Relaxed crystal structures

V2MoB4 (Immm), relaxed in r2SCAN:
{"group": "Immm", "cell": {"a": 3.01, "b": 3.088, "c": 13.314}, "sites": [["Mo", "2a", 0, 0, 0], ["V", "4j", 0.5, 0, 0.1873], ["B", "4i", 0, 0, 0.4313], ["B", "4j", 0.5, 0, 0.3591]]}

Ti2MoB4 (Pmmn), relaxed in r2SCAN:
{"group": "Pmmn", "origin": 1, "cell": {"a": 3.053, "b": 3.209, "c": 13.68}, "sites": [["Ti", "2a", 0, 0, 0.2485], ["Ti", "2b", 0, 0.5, 0.5636], ["Mo", "2b", 0, 0.5, 0.9371], ["B", "2a", 0, 0, 0.6856], ["B", "2a", 0, 0, 0.814], ["B", "2b", 0, 0.5, 0.3809], ["B", "2b", 0, 0.5, 0.118]]}

Ti2MoB4 (Pmm2), relaxed in r2SCAN:
{"group": "Pmm2", "cell": {"a": 3.055, "b": 3.188, "c": 13.666}, "sites": [["Mo", "1a", 0, 0, 0], ["Ti", "1c", 0.5, 0, 0.186], ["Ti", "1a", 0, 0, 0.3788], ["Ti", "1c", 0.5, 0, 0.5649], ["Mo", "1b", 0, 0.5, 0.6922], ["Ti", "1d", 0.5, 0.5, 0.8725], ["B", "1d", 0.5, 0.5, 0.0528], ["B", "1b", 0, 0.5, 0.1226], ["B", "1b", 0, 0.5, 0.2503], ["B", "1d", 0.5, 0.5, 0.3145], ["B", "1d", 0.5, 0.5, 0.4423], ["B", "1b", 0, 0.5, 0.5098], ["B", "1c", 0.5, 0, 0.7453], ["B", "1a", 0, 0, 0.8181]]}

Sc2MoB4 (Imm2), relaxed in r2SCAN:
{"group": "Imm2", "cell": {"a": 3.109, "b": 3.384, "c": 14.351}, "sites": [["Sc", "2a", 0, 0, 0], ["Sc", "2b", 0.5, 0, 0.1928], ["Mo", "2b", 0.5, 0, 0.8225], ["B", "2a", 0, 0, 0.4379], ["B", "2a", 0, 0, 0.5674], ["B", "2b", 0.5, 0, 0.3705], ["B", "2b", 0.5, 0, 0.6284]]}
